Relaxed surfaces of CaCd3Ti2Sn2O12 (P1)

Miller indices refer to the conventional cell with roughly a = 5.4 Å, b = 5.5 Å, c = 7.7 Å, alpha = 90.0°, beta = 89.8°, gamma = 90.0°. A slab's termination, or an adsorbate's site, needn't be the most stable one. Unless it was free, the lattice is the bulk crystal's, which may come from another functional.

A (001) slab (2 Ca, 6 Cd, 24 O, 4 Sn and 4 Ti atoms), relaxed in r2SCAN with the first 14 atoms held:
40
Lattice="5.4046 0 0 0.0123 5.5233 0 0 0 29.1114" pbc="T T F"
O 3.794 1.593 12.935
O 4.333 4.424 13.014
Sn 0.048 2.757 13.395
Ti 2.765 5.498 13.357
O 1.112 1.03 13.724
O 1.716 3.885 13.83
O 3.294 0.239 15.281
Cd 2.711 2.508 15.314
Cd 0.113 5.285 15.324
O 4.916 2.942 15.374
O 1.058 1.081 16.905
O 1.674 3.8 16.856
Ti 0.052 2.775 17.272
Sn 2.771 5.503 17.252
O 3.205 0.305 7.519
O 4.963 3.015 7.633
Cd 2.851 2.462 7.737
Cd 5.305 5.217 7.753
O 1.684 3.781 9.011
O 0.977 1.044 9.12
Ti 5.401 2.761 9.45
Sn 2.717 5.495 9.48
O 3.835 1.671 9.94
O 4.406 4.374 9.91
O 0.595 2.614 11.396
Ca 5.368 0.29 11.461
Cd 2.785 2.986 11.475
O 2.238 5.289 11.473
O 4.415 4.34 17.674
O 3.892 1.631 17.757
O 0.663 2.619 19.143
O 2.242 5.315 19.248
Ca 5.341 0.244 19.282
Cd 2.886 2.898 19.376
O 3.969 1.476 20.838
O 4.28 4.303 20.817
Ti 2.617 5.479 21.045
Sn 0.143 2.779 21.117
O 1.264 1.13 21.462
O 1.687 3.967 21.597

A (001) slab (2 Ca, 6 Cd, 24 O, 4 Sn and 4 Ti atoms), relaxed in r2SCAN with the first 14 atoms held:
40
Lattice="5.4046 0 0 0.0123 5.5233 0 0 0 29.0804" pbc="T T F"
Sn 0.048 2.757 11.82
Ti 2.765 5.498 11.782
O 1.112 1.03 12.148
O 1.716 3.885 12.255
O 3.294 0.239 13.706
Cd 2.711 2.508 13.739
Cd 0.113 5.285 13.749
O 4.916 2.942 13.799
O 1.058 1.081 15.33
O 1.674 3.8 15.281
Ti 0.052 2.775 15.697
Sn 2.771 5.503 15.677
O 3.894 1.64 16.137
O 4.427 4.345 16.086
O 1.502 3.949 7.474
O 1.089 1.2 7.578
Sn 2.665 0.014 7.952
Ti 0.219 2.788 8.013
O 4.24 4.232 8.232
O 3.933 1.546 8.258
Cd 2.905 2.962 9.747
Ca 5.332 0.224 9.765
O 0.635 2.655 9.818
O 2.216 5.305 9.926
O 3.821 1.582 11.305
O 4.328 4.406 11.394
Ca 0.003 0.274 17.619
O 0.623 2.599 17.6
Cd 2.833 2.996 17.62
O 2.271 5.276 17.672
O 3.813 1.604 19.111
O 4.379 4.422 19.191
Sn 0.101 2.733 19.598
Ti 2.811 5.483 19.609
O 1.083 0.966 19.942
O 1.798 3.819 20.058
Cd 2.928 2.452 21.324
Cd 5.37 5.205 21.336
O 3.247 0.279 21.422
O 5.015 3.024 21.569

A (100) slab (2 Ca, 6 Cd, 24 O, 4 Sn and 4 Ti atoms), relaxed in r2SCAN with the first 16 atoms held:
40
Lattice="5.5233 0 0 -0.009 7.7712 0 0 0 25.2847" pbc="T T F"
O 2.962 5.895 10.76
Ca 0.3 1.96 11.24
Ti 2.805 0.023 11.294
Sn 2.778 3.917 11.303
Cd 5.306 5.847 11.356
O 2.635 1.923 11.852
O 1.105 7.431 12.305
O 1.053 4.25 12.37
O 3.825 7.384 12.915
O 3.91 4.358 12.967
O 5.317 2.015 13.509
Sn 0.016 0.013 14.006
Ti 0.002 3.889 14.015
Cd 2.535 5.846 13.961
Cd 3.008 1.971 14.059
O 0.267 5.815 14.549
O 3.634 7.74 7.687
O 3.794 4.026 7.762
O 0.208 2.037 8.044
Cd 2.672 1.959 8.335
Cd 2.669 5.849 8.483
Sn 5.389 0.075 8.624
Ti 5.33 3.83 8.641
O 0.371 5.821 8.608
O 1.68 3.523 9.639
O 1.614 0.384 9.72
O 4.569 3.637 10.298
O 4.427 0.37 10.368
O 1.661 3.501 14.942
O 1.802 0.375 15.001
O 4.412 3.585 15.613
O 4.477 0.354 15.698
Ti 2.633 0.128 16.633
O 3.172 5.907 16.61
Sn 2.653 3.897 16.661
Cd 5.473 5.888 16.826
Ca 5.468 1.978 17.013
O 3 1.924 17.276
O 1.116 7.662 17.54
O 0.951 4.068 17.632

A (11-2) slab (4 Ca, 12 Cd, 48 O, 8 Sn and 8 Ti atoms), relaxed in r2SCAN with the first 32 atoms held:
80
Lattice="7.7191 0 0 0.1421 10.9736 0 0 0 25.5232" pbc="T T F"
O 0.154 9.514 10.828
Cd 7.671 1.204 11.246
Cd 3.755 1.268 11.296
O 4.03 3.522 11.318
Sn 2.054 4.084 11.39
Ti 5.944 4.109 11.387
O 0.068 4.639 11.368
Sn 2.133 9.595 11.375
Ti 5.972 9.563 11.396
Ca 0.413 6.949 11.492
Cd 4.148 6.979 11.521
O 4.108 9.582 11.901
O 6.182 7.876 12.356
O 1.633 0.329 12.471
O 6.442 2.575 12.536
O 2.449 5.801 12.462
O 5.546 5.14 13.01
O 1.652 8.384 12.987
O 6.402 10.588 13.022
O 1.865 3.086 13.181
O 3.955 1.271 13.566
Cd 3.896 3.935 13.985
Cd 7.698 3.998 14.035
Ti 2.054 1.32 14.135
Sn 5.935 1.352 14.113
O 0.254 6.253 14.057
Ti 2.169 6.84 14.126
Sn 5.997 6.814 14.128
O 4.012 7.369 14.106
Ca 4.357 9.679 14.231
Cd 0.372 9.709 14.26
O 0.19 1.339 14.64
O 6.088 5.102 7.641
O 5.839 10.477 7.676
O 1.778 3.066 7.756
O 1.998 8.676 7.846
O 3.86 6.701 8.139
Cd 3.963 9.615 8.39
O 3.941 1.8 8.474
Cd 7.779 9.552 8.47
O 0.195 0.872 8.573
Ca 4.051 4.183 8.575
Cd 0.169 4.309 8.555
Sn 5.861 1.205 8.701
Ti 1.966 1.623 8.723
Sn 5.85 6.735 8.707
Ti 2.149 7.094 8.751
O 0.144 7.013 8.912
O 6.251 2.995 9.645
O 2.124 5.167 9.594
O 5.503 8.481 9.706
O 2.695 10.802 9.803
O 5.405 5.616 10.332
O 1.685 2.357 10.403
O 2.425 7.818 10.41
O 5.659 0.337 10.519
O 2.404 10.637 15.048
O 5.66 3.128 15.102
O 2.637 5.287 15.141
O 6.365 8.558 15.116
O 5.427 0.157 15.746
O 1.716 7.958 15.779
O 2.461 2.405 15.903
O 5.895 5.833 15.979
O 0.218 3.972 16.699
Ti 5.931 3.819 16.792
Sn 2.253 4.25 16.794
Ti 6.167 9.306 16.789
Sn 2.229 9.653 16.82
Cd 0.189 6.642 16.94
O 4.15 9.004 16.873
O 0.194 10.078 16.925
Ca 0.393 1.405 17.006
Cd 4.083 6.744 17.015
Cd 4.119 1.298 17.155
O 4.202 4.171 17.391
O 6.074 2.271 17.673
O 2.088 5.936 17.826
O 6.392 7.938 17.845
O 2.349 0.308 17.906

A (112) slab (4 Ca, 12 Cd, 48 O, 8 Sn and 8 Ti atoms), relaxed in r2SCAN with the first 32 atoms held:
80
Lattice="7.7191 0 0 -0.1939 10.9546 0 0 0 25.6684" pbc="T T F"
O 0.06 4.199 10.87
Cd 7.645 1.534 11.295
Cd 3.729 1.485 11.359
Sn 5.803 4.13 11.432
O -0.03 9.095 11.446
Ti 1.834 9.601 11.424
O 3.736 10.169 11.373
Ti 1.975 4.133 11.457
Sn 5.715 9.622 11.457
Cd 3.954 6.738 11.584
Ca 0.219 6.766 11.554
O 3.818 4.154 11.987
O 1.576 2.515 12.495
O 5.988 5.908 12.485
O 2.265 7.98 12.458
O 6.416 0.251 12.672
O 1.458 5.278 12.997
O 6.198 3.066 13.154
O 5.357 8.534 13.169
O 1.645 10.563 13.186
O 4.004 1.473 13.614
Cd 3.676 9.763 14.038
O -0.04 7.443 14.116
Cd 7.478 9.714 14.102
Sn 2.028 1.404 14.175
Ti 5.918 1.407 14.201
O 3.914 6.37 14.189
Sn 1.939 6.896 14.2
Ti 5.778 6.875 14.168
Cd 0.179 4.012 14.328
Ca 4.163 4.041 14.298
O 0.042 1.429 14.73
O 1.685 10.554 7.699
O 1.831 4.974 7.769
O 5.956 8.552 7.818
O 5.647 3.167 7.871
O 3.821 7.038 8.156
Cd 3.807 4.238 8.447
O 4.072 0.989 8.51
Cd 7.594 4.217 8.545
O 0.079 1.874 8.627
Cd -0.019 9.602 8.612
Ca 3.851 9.586 8.575
Sn 2.002 1.251 8.747
Ti 5.815 1.627 8.804
Sn 1.914 6.703 8.759
Ti 5.641 7.1 8.788
O 7.585 6.661 8.963
O 1.976 8.554 9.678
O 6.041 10.732 9.693
O 5.333 5.254 9.758
O 2.525 2.917 9.856
O 5.247 8 10.339
O 1.675 0.318 10.524
O 5.61 2.32 10.521
O 2.236 5.79 10.514
O 2.2 3.197 15.137
O 6.175 5.257 15.126
O 5.416 10.69 15.121
O 2.378 8.548 15.26
O 5.381 2.596 15.806
O 2.4 0.354 15.94
O 1.476 5.745 15.861
O 5.652 7.922 16.079
Ti 2.031 3.972 16.801
O 0.1 9.727 16.792
Sn 5.886 4.3 16.892
O 3.824 4.686 16.871
Ti 2.049 9.332 16.857
Sn 5.742 9.789 16.896
O 0.077 3.65 17.046
Cd -0.037 6.933 17.022
Ca 0.381 1.306 17.1
Cd 4.061 1.271 17.218
Cd 3.962 6.899 17.264
O 3.794 9.644 17.496
O 2.35 2.531 17.804
O 1.898 7.798 17.795
O 6.059 0.552 17.865
O 6.016 5.908 18.027

A (010) slab (2 Ca, 6 Cd, 24 O, 4 Sn and 4 Ti atoms), relaxed in r2SCAN with the first 16 atoms held:
40
Lattice="5.4046 0 0 -0.0278 7.7711 0 0 0 25.5597" pbc="T T F"
Cd 0.057 1.95 11.205
O 2.197 5.79 11.206
Sn 2.715 0.022 11.425
Ti 2.71 3.918 11.416
O 3.251 1.994 11.682
Ca 5.333 5.837 11.718
O 1.015 0.371 12.526
O 1.069 3.552 12.471
O 3.751 4.341 13.033
O 3.823 7.336 13.086
Cd 2.668 1.963 13.951
O 0.546 5.879 14.052
Ti 0.009 0.006 14.22
Sn 0.004 3.883 14.198
O 4.873 1.904 14.386
Cd 2.754 5.839 14.419
O 3.687 3.993 7.677
O 3.849 7.596 7.737
O 0.56 5.876 8.443
Cd 2.893 1.96 8.509
Cd 2.744 5.834 8.475
O 5.173 1.897 8.775
Sn 5.349 3.948 8.753
Ti 5.274 7.693 8.796
O 1.761 0.389 9.637
O 1.7 3.524 9.737
O 4.455 7.453 10.395
O 4.353 4.195 10.465
O 1.71 0.368 15.125
O 1.781 3.535 15.212
O 4.444 7.441 15.916
O 4.455 4.245 15.973
Sn 2.704 0.114 16.84
Ti 2.645 3.807 16.793
O 2.499 5.805 16.847
Cd 0.107 1.977 17.149
O 3.333 2.022 17.225
Ca 0.21 5.825 17.232
O 1.081 0.175 17.947
O 1.209 3.758 17.863

A (1-12) slab (4 Ca, 12 Cd, 48 O, 8 Sn and 8 Ti atoms), relaxed in r2SCAN with the first 32 atoms held:
80
Lattice="7.7363 0 0 0.1806 10.9336 0 0 0 25.7619" pbc="T T F"
O 3.794 6.846 10.925
Ca 3.964 4.34 11.328
Cd 0.134 4.252 11.418
O 3.705 0.852 11.508
Sn 5.688 1.421 11.496
Ti 1.837 1.457 11.489
Ti 1.909 6.871 11.498
Sn 5.786 6.913 11.51
O 7.668 1.995 11.569
Cd 3.689 9.532 11.594
Cd 7.636 9.497 11.642
O 7.759 6.941 12.102
O 5.543 8.681 12.538
O 2.24 5.311 12.587
O 1.513 10.79 12.584
O 5.187 2.982 12.767
O 2.477 8.098 12.995
O 5.298 5.762 13.141
O 6.021 0.309 13.2
O 2.11 2.438 13.195
O 7.578 4.132 13.667
Ca 7.748 1.626 14.071
Cd 3.919 1.538 14.161
Ti 5.694 4.157 14.241
Sn 1.917 9.64 14.239
Ti 5.802 9.676 14.231
Sn 1.834 4.199 14.253
Cd 7.473 6.817 14.336
O 7.669 9.071 14.251
O 3.897 10.214 14.312
Cd 3.684 6.783 14.385
O 3.807 4.226 14.844
O 2.12 2.356 7.695
O 6.02 5.824 7.849
O 2.314 7.822 7.831
O 5.8 0.509 7.851
O 7.785 9.448 8.203
Cd 0.026 1.436 8.362
Ca 7.842 7.099 8.508
O 7.585 3.667 8.584
Cd 4.145 6.971 8.596
Cd 3.8 1.343 8.686
O 3.825 4.636 8.742
Sn 1.912 3.982 8.8
Ti 5.819 4.368 8.84
Sn 2.025 9.51 8.819
Ti 6.05 9.928 8.841
O 4.05 9.844 9.009
O 1.562 0.404 9.68
O 6.08 7.992 9.746
O 5.244 2.608 9.859
O 1.355 5.669 9.9
O 6.414 10.748 10.403
O 6.055 5.138 10.511
O 1.574 8.512 10.508
O 2.179 3.056 10.559
O 5.924 2.53 15.196
O 1.611 5.991 15.162
O 5.365 8.056 15.218
O 1.281 0.333 15.347
O 6.291 5.412 15.821
O 1.408 3.046 15.895
O 2.344 8.45 15.883
O 6.029 10.711 16.073
Ti 1.834 6.735 16.849
Ti 1.58 1.141 16.93
O 3.572 1.313 16.861
Ca 3.909 9.757 16.928
Sn 5.621 1.628 16.951
Sn 5.749 7.07 16.955
O 3.815 6.48 17.117
O 7.822 7.383 17.122
Cd 7.546 4.026 17.241
Cd 3.519 4.155 17.175
Cd 7.59 9.627 17.442
O 7.567 1.623 17.558
O 1.606 5.187 17.795
O 5.409 3.364 17.894
O 1.814 10.553 17.87
O 5.612 8.693 18.061

A (110) slab (3 Ca, 9 Cd, 36 O, 6 Sn and 6 Ti atoms), relaxed in r2SCAN with the first 20 atoms held:
60
Lattice="7.7191 0 0 -0.0259 7.7711 0 0 0 25.4538" pbc="T T F"
Cd 3.87 5.83 11.377
O 2.459 3.452 11.517
Cd 7.672 5.841 11.457
O 5.52 7.372 11.535
O 2.449 0.457 11.613
O 5.551 4.347 11.629
Ca 0.413 1.954 11.734
Cd 4.148 1.955 11.775
O 6.182 2.003 12.999
O 0.154 4.242 13.07
O 0.228 7.424 13.062
O 2.641 5.894 13.258
Ti 2.169 0.021 13.525
Sn 5.997 0.001 13.508
Sn 2.133 3.914 13.516
Ti 5.972 3.876 13.508
O 1.652 1.919 13.806
O 4.012 0.41 13.884
O 4.108 3.534 13.88
O 5.783 5.802 14.077
O 6.324 3.601 7.661
Cd 0.009 5.652 7.675
O 1.541 7.257 7.658
O 6.206 0.537 7.803
O 1.675 4.231 7.766
Cd 3.283 5.818 7.79
Cd 0.162 2.011 7.918
Ca 4.328 1.963 7.957
O 2.214 1.963 9.003
O 3.95 4.171 9.125
O 3.986 7.497 9.09
O 6.408 5.907 9.41
Sn 2.022 0.011 9.616
Ti 5.988 0.037 9.565
Ti 1.997 3.834 9.614
Sn 5.916 3.927 9.643
O 5.418 1.941 9.959
O 0.181 3.543 10.049
O 0.076 0.413 10.062
O 1.885 5.784 10.181
Cd 0.024 5.848 15.294
O 6.446 3.449 15.368
O 1.686 7.354 15.393
O 6.442 0.463 15.479
O 1.739 4.352 15.506
Cd 4.068 5.839 15.54
Cd 0.423 1.991 15.695
Ca 4.231 1.96 15.704
O 2.293 1.958 17.024
O 4.078 4.043 17.002
O 4.124 7.582 16.997
O 6.263 5.88 17.075
Ti 6.186 0.119 17.274
Sn 6.089 3.882 17.329
Ti 2.054 4.063 17.301
Sn 2.122 7.71 17.335
O 5.719 1.897 17.676
O 0.202 0.197 17.826
O 0.312 3.654 17.783
O 2.106 5.771 17.903

A (111) slab (3 Ca, 9 Cd, 36 O, 6 Sn and 6 Ti atoms), relaxed in r2SCAN with the first 23 atoms held:
60
Lattice="7.7191 0 0 3.7496 8.6742 0 0 0 25.8461" pbc="T T F"
O 7.883 0.406 10.911
O 6.198 5.619 10.975
O 6.416 2.795 11.407
Ca 4.163 6.905 11.751
Cd 7.898 6.888 11.788
O 4.004 4.253 11.914
O 1.839 2.348 12.098
O 6.208 8.342 12.224
Sn 2.028 4.365 12.468
Ti 5.918 4.376 12.492
O 5.551 0.419 12.724
O 9.931 6.385 12.905
O 7.761 4.564 12.987
Cd 7.672 1.833 13.236
Cd 3.87 1.859 13.16
O 5.402 5.95 13.59
O 5.52 3.169 13.988
O 3.904 8.357 13.967
Ti 9.721 7.834 14.196
Sn 5.883 7.865 14.22
O 2.423 3.9 14.439
O 7.857 7.362 14.376
O 2.641 1.077 14.871
O 9.731 7.331 7.632
Ca 4.312 0.148 8.254
Cd 3.855 8.514 8.438
O 7.809 5.574 8.544
O 5.395 4.056 8.556
O 5.952 7.889 8.657
O 6.277 1.323 8.803
Sn 5.82 5.916 9.007
Ti 9.528 6.259 9.051
O 1.618 2.05 9.259
Cd 7.504 3.354 9.307
O 3.767 6.243 9.423
Cd 3.621 3.606 9.745
O 9.05 7.684 10.146
O 3.899 1.352 10.382
O 9.426 4.734 10.471
Ti 1.959 1.084 10.744
Sn 5.896 0.954 10.755
Cd 4.02 5.165 15.082
Ca 8.209 5.056 15.254
O 5.85 0.602 15.613
O 7.898 2.577 15.562
O 10.135 6.604 15.68
Sn 5.911 2.608 15.843
O 5.402 7.313 16.149
Ti 2.236 2.473 16.249
O 6.019 4.609 16.333
O 4.135 2.481 16.724
Cd 7.762 0.129 16.903
Cd 4.139 0.087 17.077
O 9.563 4.279 17.12
O 1.845 1.236 17.439
Ti 5.833 6.076 17.39
Sn 9.893 6.156 17.676
O 7.65 6.484 17.671
O 4.199 5.956 18.184
O 9.862 8.064 18.162
